Relaxed structures: Fm-3m Al(100) on P4/nmm BiOF(001)

9 cells of Al(100) on 5 of BiOF(001), with [01-1] along [120]; the film is strained by −1.2% and −1.2% in the plane and +1.5% along its normal. The learned potential PET-MAD placed the film on the substrate, for up to three pairs of terminations. DFT then relaxed up to 6 Å on each side of the interface, with the rest of the substrate held and the rest of the film rigid, and the same atoms of each slab alone.

The interface (Al54Bi30F30O30), relaxed in r2SCAN+rVV10:
144
Lattice="3.7289 7.4578 0 -7.4578 3.7289 0 0 0 43.2" pbc="T T F"
F -5.457 3.902 7.003
F -1.728 3.902 7.003
F -5.457 7.631 7.003
F -1.728 7.631 7.003
F 2.001 7.631 7.003
Bi -0.102 1.746 7.827
Bi -3.831 5.475 7.827
Bi -0.102 5.475 7.827
Bi -3.831 9.204 7.827
Bi -0.102 9.204 7.827
O -1.885 1.847 9.135
O -3.744 3.707 9.134
O -0.016 3.707 9.134
O -5.613 5.576 9.135
O -1.885 5.576 9.135
O 1.844 5.576 9.135
O -3.744 7.436 9.134
O -0.016 7.436 9.134
O 3.713 7.435 9.134
O -1.885 9.305 9.135
Bi -5.639 3.669 10.423
Bi -1.91 3.669 10.423
Bi 1.819 3.669 10.423
Bi -1.91 7.398 10.423
Bi 1.819 7.398 10.423
F -3.68 1.938 11.296
F 0.049 1.938 11.296
F -3.68 5.666 11.296
F 0.049 5.666 11.296
F -3.68 9.395 11.296
F -5.593 3.729 13.176
F -1.864 3.729 13.176
F 1.864 3.729 13.176
F -1.864 7.458 13.176
F 1.864 7.458 13.176
Bi -3.729 1.864 14.026
Bi 0 1.864 14.026
Bi -3.729 5.593 14.026
Bi 0 5.593 14.026
Bi -3.729 9.322 14.026
O 0 0 15.323
O -1.864 1.864 15.323
O -3.729 3.729 15.323
O 0 3.729 15.323
O -5.593 5.593 15.323
O -1.864 5.593 15.323
O 1.864 5.593 15.323
O -3.729 7.458 15.323
O 0 7.458 15.323
O -1.864 9.322 15.323
Bi -5.593 3.729 16.621
Bi -1.864 3.729 16.621
Bi 1.864 3.729 16.621
Bi -1.864 7.458 16.621
Bi 1.864 7.458 16.621
F -3.729 1.864 17.471
F 0 1.864 17.471
F -3.729 5.593 17.471
F 0 5.593 17.471
F -3.729 9.322 17.471
F -5.56 3.888 19.34
F -5.632 7.292 19.333
F -1.705 7.423 19.34
F 1.697 7.487 19.333
F -1.865 3.726 19.427
Bi -3.724 9.322 20.148
Bi 0.05 1.931 20.227
Bi -3.773 5.518 20.227
Bi -0.07 5.64 20.223
Bi 0.08 9.275 20.234
O 1.86 5.563 21.375
O -3.698 7.449 21.383
O 3.704 7.46 21.38
O -1.855 9.348 21.386
O -5.589 5.596 21.543
O 0.001 7.453 21.543
O -1.818 1.855 21.618
O -3.739 3.69 21.615
O 0.007 3.769 21.61
O -1.905 5.598 21.611
Bi -5.692 3.649 22.824
Bi -1.864 3.728 22.831
Bi 1.953 7.359 22.82
Bi -5.5 7.535 22.799
Bi -1.933 7.549 22.803
F -3.724 9.316 23.294
F -4.072 5.198 24.045
F 0.344 2.31 24.064
F -0.415 5.931 24.053
F 0.425 8.973 24.057
Al 0.566 2.474 25.876
Al -4.272 5.015 25.864
Al -0.584 6.153 25.868
Al 0.604 8.772 25.872
Al 1.92 4.921 26.03
Al 3.06 7.428 26.024
Al -3.03 7.509 26.033
Al -1.891 10.018 26.028
Al -1.86 3.738 26.198
Al -1.23 1.835 27.918
Al -3.759 3.116 27.921
Al -6.208 4.387 27.894
Al 0.049 4.362 27.918
Al -2.477 5.642 27.921
Al -4.954 6.82 27.896
Al 1.228 6.84 27.893
Al -1.204 8.093 27.896
Al -3.716 9.333 27.952
Al 0.631 2.494 29.836
Al -1.853 3.738 29.835
Al -4.337 4.983 29.838
Al 1.873 4.98 29.848
Al -0.608 6.222 29.838
Al -3.094 7.465 29.849
Al 3.117 7.47 29.848
Al 0.632 8.712 29.837
Al -1.85 9.955 29.849
Al -1.232 1.874 31.867
Al -3.717 3.117 31.867
Al -6.204 4.36 31.867
Al 0.011 4.36 31.867
Al -2.475 5.603 31.867
Al -4.96 6.846 31.867
Al 1.254 6.846 31.867
Al -1.232 8.089 31.867
Al -3.717 9.332 31.867
Al 0.632 2.496 33.901
Al -1.854 3.739 33.901
Al -4.34 4.982 33.901
Al 1.875 4.982 33.901
Al -0.611 6.225 33.901
Al -3.097 7.468 33.901
Al 3.118 7.468 33.901
Al 0.632 8.711 33.901
Al -1.854 9.954 33.901
Al -1.231 1.873 35.949
Al -3.717 3.116 35.949
Al -6.203 4.359 35.949
Al 0.012 4.359 35.949
Al -2.474 5.602 35.949
Al -4.96 6.845 35.949
Al 1.255 6.845 35.949
Al -1.231 8.088 35.949
Al -3.717 9.331 35.949

The strained slab of Fm-3m Al(100) alone (Al54), relaxed in r2SCAN+rVV10:
54
Lattice="3.7289 7.4578 0 -7.4578 3.7289 0 0 0 24" pbc="T T F"
Al 0.635 2.497 7.107
Al -1.851 3.74 7.108
Al -4.337 4.983 7.108
Al 1.878 4.983 7.108
Al -0.608 6.226 7.108
Al -3.094 7.469 7.108
Al 3.121 7.469 7.108
Al 0.635 8.712 7.107
Al -1.851 9.955 7.108
Al -1.229 1.875 9.081
Al -3.715 3.118 9.081
Al -6.201 4.361 9.081
Al 0.014 4.361 9.081
Al -2.472 5.604 9.081
Al -4.958 6.847 9.081
Al 1.257 6.847 9.081
Al -1.229 8.09 9.081
Al -3.715 9.333 9.081
Al 0.635 2.497 10.999
Al -1.851 3.74 10.999
Al -4.337 4.983 10.999
Al 1.878 4.983 10.999
Al -0.608 6.226 10.999
Al -3.094 7.469 10.999
Al 3.121 7.469 10.999
Al 0.635 8.712 10.999
Al -1.851 9.955 10.999
Al -1.23 1.875 13.017
Al -3.716 3.118 13.017
Al -6.202 4.361 13.017
Al 0.013 4.361 13.017
Al -2.473 5.604 13.017
Al -4.959 6.847 13.017
Al 1.256 6.847 13.017
Al -1.23 8.09 13.017
Al -3.716 9.333 13.017
Al 0.634 2.497 15.05
Al -1.852 3.74 15.05
Al -4.338 4.983 15.05
Al 1.877 4.983 15.05
Al -0.609 6.226 15.05
Al -3.095 7.469 15.05
Al 3.12 7.469 15.05
Al 0.634 8.712 15.05
Al -1.852 9.955 15.05
Al -1.229 1.874 17.098
Al -3.715 3.117 17.098
Al -6.201 4.36 17.098
Al 0.014 4.36 17.098
Al -2.472 5.603 17.098
Al -4.958 6.846 17.098
Al 1.257 6.846 17.098
Al -1.229 8.089 17.098
Al -3.715 9.332 17.098
